Relaxed point defects in Zr3NiAs2 (Pnma)

Each is one defect in a periodic cell, named by the atoms that it adds and removes. Nearby atoms may have rearranged, and its site needn't be the most stable one. Unless it was free, the lattice is the bulk crystal's, which may come from another functional.

One interstitial Co atom (As24CoNi12Zr36), relaxed in r2SCAN with the lattice free:
73
Lattice="-0.1559 0 10.6368 10.8457 0 -0.1614 0 11.3175 0" pbc="T T T"
Zr 4.172 0.925 0.635
Zr 4.172 4.749 0.635
Zr 4.205 8.495 0.654
Zr 0.628 0.92 1.217
Zr 0.628 4.754 1.217
Zr 0.564 8.495 1.239
Ni 7.022 1.011 1.518
Ni 7.022 4.663 1.518
Ni 6.995 8.496 1.531
Zr 9.004 2.837 1.578
Zr 8.704 6.585 1.753
Zr 8.704 10.406 1.753
As 5.561 2.837 1.916
As 5.691 6.587 1.991
As 5.691 10.404 1.991
Zr 3.035 6.632 3.017
Zr 3.035 10.358 3.017
Zr 3.052 2.837 3.057
As 0.289 2.837 3.278
Co 7.424 2.837 3.284
As 0.166 6.602 3.278
As 0.166 10.389 3.278
Ni 1.293 0.921 3.986
Zr 5.773 0.925 4.045
Zr 5.773 4.748 4.045
Ni 1.293 4.752 3.986
Ni 1.254 8.495 3.985
Zr 5.826 8.495 4.01
Zr 9.289 1.049 4.364
Zr 9.289 4.625 4.364
Zr 9.309 8.496 4.38
As 3.197 0.946 5.314
As 3.197 4.728 5.314
As 3.208 8.495 5.272
As 7.284 6.6 5.37
As 7.284 10.391 5.37
As 7.218 2.837 5.559
Zr 1.148 2.837 5.95
Zr 1.152 6.609 5.941
Zr 1.152 10.382 5.941
Ni 9.346 2.837 6.412
Ni 9.331 6.618 6.388
Ni 9.331 10.373 6.388
Zr 4.674 2.837 6.619
Zr 4.713 6.628 6.597
Zr 4.713 10.362 6.597
As 10.451 0.936 7.091
As 10.451 4.738 7.091
As 10.455 8.495 7.086
Zr 7.618 0.907 7.527
Zr 7.618 4.767 7.527
Zr 7.621 8.495 7.513
Zr 2.168 0.944 8.369
Zr 2.168 4.73 8.369
Zr 2.173 8.495 8.352
As 5.043 0.94 8.601
As 5.043 4.733 8.601
As 5.043 8.495 8.603
Zr 10.226 2.837 9.096
Zr 10.22 6.633 9.116
Zr 10.22 10.358 9.116
Ni 3.888 2.837 9.257
Ni 3.871 6.614 9.256
Ni 3.871 10.377 9.256
Zr 6.563 2.837 9.937
Zr 6.56 6.615 9.944
Zr 6.56 10.376 9.944
As 8.618 0.927 10.283
As 8.618 4.747 10.283
As 8.623 8.495 10.351
As 1.973 2.837 10.574
As 1.976 6.637 10.599
As 1.976 10.354 10.599
